Relaxed structures: Fm-3m Ag(110) on Fddd Ag2SO4(011)

4 cells of Ag(110) on 1 of Ag2SO4(011), with [1-10] along [100]; the film is strained by +0.0% and −0.8% in the plane and +0.6% along its normal. The learned potential PET-MAD placed the film on the substrate, for up to three pairs of terminations. DFT then relaxed up to 6 Å on each side of the interface, with the rest of the substrate held and the rest of the film rigid, and the same atoms of each slab alone.

The interface (Ag52O40S10), relaxed in r2SCAN+rVV10:
102
Lattice="5.7743 0 0 0 8.098 0 0 0 44.8" pbc="T T F"
O 3.51 0.457 7.223
O 3.679 4.506 7.221
Ag 1.54 1.268 7.592
Ag 5.655 5.317 7.587
O 5.27 1.856 8.164
O 1.922 5.903 8.171
S 4.416 0.644 8.366
S 2.78 4.694 8.369
O 1.896 3.509 8.525
O 5.301 7.558 8.517
O 3.641 0.815 9.637
O 3.562 4.867 9.636
Ag 5.603 3.493 9.892
Ag 1.594 7.54 9.892
Ag 2.846 2.67 10.889
Ag 4.365 6.719 10.888
O 0.85 1.332 11.183
O 0.593 5.382 11.184
O 4.93 2.666 12.26
O 2.288 6.715 12.26
S 0 1.453 12.397
S 1.444 5.502 12.397
O 4.93 0.24 12.535
O 2.288 4.29 12.535
O 0.844 1.578 13.612
O 0.6 5.627 13.612
Ag 2.887 0.299 13.831
Ag 4.331 4.348 13.831
Ag 1.444 3.473 14.919
Ag 0 7.522 14.919
O 3.487 2.194 15.139
O 3.731 6.243 15.139
O 5.175 3.531 16.215
O 2.043 7.58 16.215
S 4.331 2.318 16.353
S 2.887 6.367 16.353
O 5.175 1.106 16.491
O 2.043 5.155 16.491
O 3.487 2.443 17.567
O 3.731 6.492 17.567
Ag 1.444 1.164 17.787
Ag 0 5.213 17.787
Ag 4.331 0.289 18.874
Ag 2.887 4.338 18.874
O 0.844 3.059 19.094
O 0.6 7.108 19.094
O 2.288 0.347 20.171
O 4.93 4.396 20.171
S 0 3.184 20.308
S 1.444 7.233 20.308
O 4.93 1.971 20.446
O 2.288 6.02 20.446
O 0.858 3.3 21.522
O 0.586 7.349 21.522
Ag 2.889 1.958 21.851
Ag 4.334 6.006 21.852
Ag 0.033 1.118 22.787
Ag 1.435 5.166 22.784
O 3.557 3.884 23.104
O 3.681 7.932 23.108
O 2.017 1.111 24.304
S 4.374 3.919 24.346
O 5.237 5.138 24.301
S 2.859 7.974 24.346
O 5.232 2.704 24.402
O 1.977 6.775 24.389
O 3.508 3.974 25.543
O 3.72 8.002 25.547
Ag 0.809 1.962 26.139
Ag 0.655 6.009 26.138
Ag 2.164 4.011 27.534
Ag 5.051 3.97 27.531
Ag 2.189 8.018 27.531
Ag 5.077 8.061 27.533
Ag 0.738 1.965 28.925
Ag 3.61 1.964 28.917
Ag 0.728 6.014 28.924
Ag 3.631 6.014 28.918
Ag 2.187 3.993 30.397
Ag 5.053 3.984 30.399
Ag 2.188 8.033 30.399
Ag 5.054 8.042 30.397
Ag 0.735 1.964 31.824
Ag 0.732 6.013 31.824
Ag 3.619 1.964 31.852
Ag 3.622 6.013 31.852
Ag 2.177 3.989 33.307
Ag 5.064 3.989 33.307
Ag 2.177 8.037 33.307
Ag 5.064 8.037 33.307
Ag 0.737 1.964 34.74
Ag 3.624 1.964 34.74
Ag 0.737 6.013 34.74
Ag 3.624 6.013 34.74
Ag 2.179 3.989 36.24
Ag 5.067 3.989 36.24
Ag 2.179 8.038 36.24
Ag 5.067 8.038 36.24
Ag 0.734 1.964 37.579
Ag 3.621 1.964 37.579
Ag 0.734 6.013 37.579
Ag 3.621 6.013 37.579

The strained slab of Fm-3m Ag(110) alone (Ag32), relaxed in r2SCAN+rVV10:
32
Lattice="5.7743 0 0 0 8.098 0 0 0 23.04" pbc="T T F"
Ag 2.173 3.984 6.522
Ag 5.06 3.984 6.522
Ag 2.173 8.033 6.522
Ag 5.06 8.033 6.522
Ag 0.731 1.959 7.861
Ag 3.618 1.959 7.861
Ag 0.731 6.008 7.861
Ag 3.618 6.008 7.861
Ag 2.175 3.983 9.361
Ag 5.063 3.983 9.361
Ag 2.175 8.032 9.361
Ag 5.063 8.032 9.361
Ag 0.731 1.958 10.793
Ag 3.618 1.958 10.793
Ag 0.731 6.007 10.793
Ag 3.618 6.007 10.793
Ag 2.174 3.982 12.247
Ag 5.061 3.982 12.247
Ag 2.174 8.031 12.247
Ag 5.061 8.031 12.247
Ag 0.734 1.957 13.679
Ag 3.621 1.957 13.679
Ag 0.734 6.006 13.679
Ag 3.621 6.006 13.679
Ag 2.176 3.982 15.18
Ag 5.063 3.982 15.18
Ag 2.176 8.031 15.18
Ag 5.063 8.031 15.18
Ag 0.73 1.958 16.518
Ag 3.617 1.958 16.518
Ag 0.73 6.006 16.518
Ag 3.617 6.006 16.518
